Relaxed structures from a DFT study of an adlayer of CO on Ni-terminated δ-Ni2Si(100) (axes b < a < c)

They can include metastable forms and reference structures, such as a clean host or a free molecule. Learned potentials proposed many of the starting structures, and made any amorphous part.

A slab (C16Ni48O16Si24), relaxed in rev-vdW-DF2 with the first 32 atoms held:
104
Lattice="10.2355 0 0 -0.551 10.2207 0 0 0 22.5" pbc="T T F"
Ni 0.311 1.679 6
Ni 7.85 4.234 6
Ni 5.154 6.789 6
Ni 2.457 9.344 6
Ni 4.737 0.949 6.646
Ni 2.041 3.504 6.646
Ni 9.58 6.059 6.646
Ni 6.883 8.614 6.646
Si 9.008 0.055 6.872
Si 6.311 2.61 6.872
Si 3.615 5.165 6.872
Si 0.918 7.72 6.872
Si 2.542 1.332 7.232
Si -0.155 3.887 7.232
Si 7.384 6.443 7.232
Si 4.687 8.998 7.232
Ni 8.507 2.226 7.459
Ni 5.81 4.782 7.459
Ni 3.114 7.337 7.459
Ni 0.417 9.892 7.459
Ni 6.777 0.401 8.104
Ni 4.081 2.956 8.104
Ni 1.384 5.511 8.104
Ni 8.923 8.067 8.104
Ni 0.762 2.154 8.508
Ni 8.3 4.709 8.508
Ni 5.604 7.264 8.508
Ni 2.907 9.819 8.508
Ni 9.268 0.329 9.154
Ni 6.571 2.884 9.154
Ni 3.874 5.439 9.154
Ni 1.178 7.994 9.154
Si 4.986 1.241 9.322
Si 9.846 6.374 9.419
Si 7.171 8.872 9.383
Si 2.317 3.792 9.452
Si 8.747 2.498 9.719
Si 6.06 5.064 9.663
Si 3.351 7.586 9.735
Si 0.665 10.146 9.688
Ni 0.12 4.202 9.835
Ni 4.947 9.285 9.842
Ni 2.784 1.601 9.916
Ni 7.662 6.729 9.996
Ni 4.472 3.428 10.615
Ni 7.298 0.754 10.654
Ni 1.769 6.039 10.737
Ni 9.541 8.496 10.782
Ni 0.328 1.715 10.99
Ni 7.749 4.231 11.012
Ni 5.171 6.741 11.037
Ni 2.316 9.229 11.072
Ni 4.569 0.873 11.653
Si 6.296 2.536 11.684
Si 3.629 5.207 11.848
Ni 9.515 5.968 11.789
Ni 6.973 8.574 11.775
Si 9.174 0.071 11.896
Ni 2.061 3.442 11.938
Si 9.937 3.717 11.943
Si 4.664 8.856 11.995
Si 2.305 1.077 12.053
Si 7.176 6.237 12.167
Si 0.911 7.581 12.289
Ni 8.438 2.171 12.507
Ni 3.165 7.334 12.561
Ni 5.628 4.468 12.748
Ni 0.387 9.7 12.936
Ni 6.51 0.457 13.068
C 4.694 0.63 13.519
C 9.297 6.015 13.542
C 7.341 8.378 13.498
C 1.681 3.962 13.673
C 6.533 5.702 13.887
C 8.655 2.629 14.221
Ni 3.56 3.877 14.162
C 5.457 3.448 14.311
C 3.66 7.808 14.329
C 0.866 0.556 14.444
O 0.846 4.306 14.425
O 4.089 0.521 14.526
Ni 1.782 7.883 14.577
O 7.641 8.285 14.612
O 0.92 1.71 14.702
O 9.167 6.002 14.689
C 6.968 0.408 14.803
O 6.597 5.888 15.05
O 4.628 7.947 14.98
O 6.05 3.012 15.219
O 8.752 2.974 15.312
C 3.193 2.687 15.531
C 3.783 5.177 15.49
C 1.343 6.513 15.71
Ni 0.113 9.384 15.75
O 7.158 0.378 15.931
C 2.019 9.043 16.074
O 4.116 5.538 16.523
O 3.061 2.258 16.581
C 9.317 8.059 16.586
O 1.18 5.935 16.691
C 0.321 0.385 17.04
O 2.727 9.31 16.955
O 8.699 7.443 17.322
O 0.093 1.142 17.864

A slab (C16Ni48O16Si24), relaxed in rev-vdW-DF2 with the first 32 atoms held:
104
Lattice="10.2355 0 0 -0.551 10.2207 0 0 0 22.5" pbc="T T F"
Ni 0.311 1.679 6
Ni 7.85 4.234 6
Ni 5.154 6.789 6
Ni 2.457 9.344 6
Ni 4.737 0.949 6.646
Ni 2.041 3.504 6.646
Ni 9.58 6.059 6.646
Ni 6.883 8.614 6.646
Si 9.008 0.055 6.872
Si 6.311 2.61 6.872
Si 3.615 5.165 6.872
Si 0.918 7.72 6.872
Si 2.542 1.332 7.232
Si -0.155 3.887 7.232
Si 7.384 6.443 7.232
Si 4.687 8.998 7.232
Ni 8.507 2.226 7.459
Ni 5.81 4.782 7.459
Ni 3.114 7.337 7.459
Ni 0.417 9.892 7.459
Ni 6.777 0.401 8.104
Ni 4.081 2.956 8.104
Ni 1.384 5.511 8.104
Ni 8.923 8.067 8.104
Ni 0.762 2.154 8.508
Ni 8.3 4.709 8.508
Ni 5.604 7.264 8.508
Ni 2.907 9.819 8.508
Ni 9.268 0.329 9.154
Ni 6.571 2.884 9.154
Ni 3.874 5.439 9.154
Ni 1.178 7.994 9.154
Si 2.327 3.762 9.329
Si 7.169 8.873 9.329
Si 4.999 1.253 9.432
Si 9.841 6.363 9.432
Si 8.75 2.514 9.713
Si 6.071 5.031 9.682
Si 3.357 7.624 9.713
Si 0.677 10.141 9.682
Ni 0.15 4.19 9.814
Ni 4.992 9.3 9.814
Ni 2.801 1.608 9.943
Ni 7.643 6.718 9.943
Ni 7.101 1.03 10.755
Ni 4.628 3.302 10.785
Ni 1.707 6.14 10.756
Ni 9.47 8.413 10.785
Ni 0.348 1.64 10.975
Ni 5.19 6.75 10.976
Ni 7.715 4.186 11.097
Ni 2.321 9.296 11.097
Si 8.963 0.071 11.611
Si 3.569 5.181 11.612
Ni 1.934 3.468 11.696
Ni 6.776 8.579 11.696
Si 9.879 3.702 11.889
Si 4.485 8.812 11.889
Ni 4.791 0.866 11.974
Ni 9.633 5.976 11.974
Si 2.544 1.253 12.166
Si 7.385 6.364 12.166
Si 6.326 2.66 12.317
Si 0.933 7.77 12.317
Ni 8.559 2.131 12.602
Ni 3.165 7.241 12.603
Ni 5.588 4.846 12.673
Ni 0.195 9.956 12.673
Ni 7.014 0.24 13.31
Ni 1.619 5.349 13.31
Ni 3.732 3.22 13.414
Ni 8.573 8.332 13.414
C 1.724 3.411 13.623
C 6.566 8.523 13.623
C 5.08 0.309 13.722
C 9.92 5.42 13.722
C 2.046 0.485 13.835
C 6.886 5.597 13.835
C 6.261 2.789 14.2
C 4.571 4.796 14.239
C 0.867 7.897 14.2
C 9.415 9.907 14.239
C 8.912 2.462 14.331
C 3.518 7.571 14.332
O 1.144 2.856 14.505
O 5.984 7.968 14.505
O 4.677 0.076 14.8
O 9.517 5.189 14.8
O 2.284 0.388 14.983
O 7.123 5.502 14.984
C 7.287 0.359 15.102
C 3.708 2.579 15.128
C 1.892 5.467 15.103
C 8.548 7.692 15.128
O 9.929 0.087 15.336
O 6.372 2.963 15.341
O 4.534 5.195 15.336
O 0.977 8.071 15.342
O 8.967 2.656 15.459
O 3.572 7.764 15.46
O 7.277 0.278 16.239
O 1.881 5.385 16.24
O 3.651 2.467 16.26
O 8.49 7.58 16.261

A slab (C16Ni48O16Si24), relaxed in rev-vdW-DF2 with the first 32 atoms held:
104
Lattice="10.2355 0 0 -0.551 10.2207 0 0 0 22.5" pbc="T T F"
Ni 0.311 1.679 6
Ni 7.85 4.234 6
Ni 5.154 6.789 6
Ni 2.457 9.344 6
Ni 4.737 0.949 6.646
Ni 2.041 3.504 6.646
Ni 9.58 6.059 6.646
Ni 6.883 8.614 6.646
Si 9.008 0.055 6.872
Si 6.311 2.61 6.872
Si 3.615 5.165 6.872
Si 0.918 7.72 6.872
Si 2.542 1.332 7.232
Si -0.155 3.887 7.232
Si 7.384 6.443 7.232
Si 4.687 8.998 7.232
Ni 8.507 2.226 7.459
Ni 5.81 4.782 7.459
Ni 3.114 7.337 7.459
Ni 0.417 9.892 7.459
Ni 6.777 0.401 8.104
Ni 4.081 2.956 8.104
Ni 1.384 5.511 8.104
Ni 8.923 8.067 8.104
Ni 0.762 2.154 8.508
Ni 8.3 4.709 8.508
Ni 5.604 7.264 8.508
Ni 2.907 9.819 8.508
Ni 9.268 0.329 9.154
Ni 6.571 2.884 9.154
Ni 3.874 5.439 9.154
Ni 1.178 7.994 9.154
Si 2.317 3.763 9.327
Si 7.171 8.884 9.331
Si 4.993 1.244 9.406
Si 9.848 6.363 9.444
Si 8.775 2.514 9.679
Si 6.082 5.037 9.689
Si 3.356 7.625 9.707
Si 0.672 10.138 9.688
Ni 4.987 9.297 9.806
Ni 2.793 1.596 9.928
Ni 0.144 4.187 9.859
Ni 7.65 6.728 9.919
Ni 7.137 1.009 10.727
Ni 4.538 3.35 10.686
Ni 1.717 6.15 10.754
Ni 9.448 8.459 10.789
Ni 0.346 1.636 11.008
Ni 5.196 6.769 10.955
Ni 7.794 4.184 11.069
Ni 2.329 9.293 11.096
Si 3.57 5.205 11.625
Si 8.965 0.157 11.716
Ni 1.945 3.464 11.699
Ni 6.803 8.581 11.684
Ni 4.815 0.851 11.939
Si 9.884 3.66 11.948
Si 4.5 8.802 11.882
Ni 9.674 5.965 11.967
Si 6.295 2.69 12.07
Si 7.429 6.374 12.131
Si 2.562 1.243 12.155
Si 0.929 7.777 12.314
Ni 5.624 4.853 12.579
Ni 3.166 7.249 12.607
Ni 0.216 9.961 12.688
Ni 8.513 2.265 12.975
Ni 7.072 0.218 13.318
Ni 3.812 3.17 13.328
Ni 1.639 5.338 13.309
Ni 8.586 8.337 13.422
C 1.837 3.4 13.629
C 6.573 8.486 13.596
C 5.123 0.286 13.687
C -0.283 5.423 13.727
C 2.083 0.471 13.838
C 6.913 5.585 13.775
C 6.789 2.659 13.912
C 4.646 4.719 14.166
C 0.89 7.872 14.2
C 3.536 7.549 14.339
C 9.456 9.882 14.262
O 1.288 2.851 14.539
O 5.987 7.938 14.48
C 9.148 2.492 14.656
O 4.719 0.023 14.757
O 9.543 5.215 14.808
O 7.14 5.468 14.923
O 2.338 0.37 14.982
C 3.921 2.525 15.044
O 6.545 2.877 15.05
C 7.323 0.308 15.116
C 1.938 5.447 15.099
C 8.544 7.68 15.128
O 4.579 5.144 15.252
O 0.994 8.036 15.345
O 9.986 0.035 15.37
O 3.597 7.725 15.47
O 9.211 2.651 15.786
O 3.888 2.403 16.176
O 1.939 5.363 16.236
O 7.317 0.253 16.255
O 8.467 7.555 16.258

A slab (C16Ni48O16Si24), relaxed in rev-vdW-DF2 with the first 32 atoms held:
104
Lattice="10.2355 0 0 -0.551 10.2207 0 0 0 22.5" pbc="T T F"
Ni 0.311 1.679 6
Ni 7.85 4.234 6
Ni 5.154 6.789 6
Ni 2.457 9.344 6
Ni 4.737 0.949 6.646
Ni 2.041 3.504 6.646
Ni 9.58 6.059 6.646
Ni 6.883 8.614 6.646
Si 9.008 0.055 6.872
Si 6.311 2.61 6.872
Si 3.615 5.165 6.872
Si 0.918 7.72 6.872
Si 2.542 1.332 7.232
Si -0.155 3.887 7.232
Si 7.384 6.443 7.232
Si 4.687 8.998 7.232
Ni 8.507 2.226 7.459
Ni 5.81 4.782 7.459
Ni 3.114 7.337 7.459
Ni 0.417 9.892 7.459
Ni 6.777 0.401 8.104
Ni 4.081 2.956 8.104
Ni 1.384 5.511 8.104
Ni 8.923 8.067 8.104
Ni 0.762 2.154 8.508
Ni 8.3 4.709 8.508
Ni 5.604 7.264 8.508
Ni 2.907 9.819 8.508
Ni 9.268 0.329 9.154
Ni 6.571 2.884 9.154
Ni 3.874 5.439 9.154
Ni 1.178 7.994 9.154
Si 4.982 1.215 9.29
Si 7.124 8.844 9.345
Si 2.288 3.764 9.416
Si 9.867 6.33 9.415
Si 8.771 2.492 9.727
Si 6.073 5.067 9.749
Si 0.677 10.17 9.721
Si 3.388 7.629 9.792
Ni 2.818 1.583 9.926
Ni 0.095 4.151 9.899
Ni 7.725 6.703 9.861
Ni 4.926 9.26 9.898
Ni 7.18 0.792 10.539
Ni 1.796 6.028 10.517
Ni 4.355 3.481 10.717
Ni 5.536 6.998 10.916
Ni 9.356 8.47 10.872
Ni 7.955 4.368 10.956
Ni 0.552 1.758 11.109
Ni 2.461 9.553 11.144
Si 9.095 0.326 11.62
Ni 4.878 0.926 11.591
Si 6.496 2.755 11.607
Si 3.784 5.6 11.614
Si 1.149 7.857 11.79
Ni 1.842 3.943 11.853
Ni 9.84 5.932 11.914
Si 5.945 9.144 11.975
Si 9.727 3.535 12.059
Si 7.699 7.093 12.065
Si 2.868 1.954 12.168
Ni 5.824 4.886 12.334
Ni 3.891 7.933 12.416
C 3.473 9.76 12.799
Ni 7.037 0.981 13.088
Ni 2.011 6.104 13.085
Ni 0.204 9.882 13.055
Ni 4.817 2.813 13.254
Ni 7.943 9.061 13.349
C 7.026 5.905 13.412
Ni 9.465 1.713 13.559
C 1.919 1.121 13.679
C 1.989 4.194 13.663
C 9.816 5.582 13.727
Ni -0.049 7.481 13.886
O 3.47 10.115 13.946
C 4.954 4.538 13.974
C 7.734 2.442 14.083
C 4.388 7.719 14.125
C 1.044 8.922 14.492
C 9.636 0.002 14.57
O 9.624 4.847 14.629
O 7.196 5.858 14.59
C 6.446 0.44 14.708
O 2.024 1.388 14.831
O 2.019 3.811 14.768
C 4.403 2.333 14.937
O 7.415 3.19 14.925
C 2.192 6.392 14.85
C 7.414 8.346 14.94
O 4.686 5.054 14.989
C 10.012 2.459 15.171
O 4.647 7.778 15.238
O 1.692 9.077 15.446
C 9.756 7.274 15.659
O 9.216 10.127 15.745
O 6.248 0.263 15.822
O 2.298 6.38 15.991
O 7.131 8.171 16.034
O 4.328 2.236 16.072
O -0.118 2.722 16.272
O 9.687 7.066 16.777
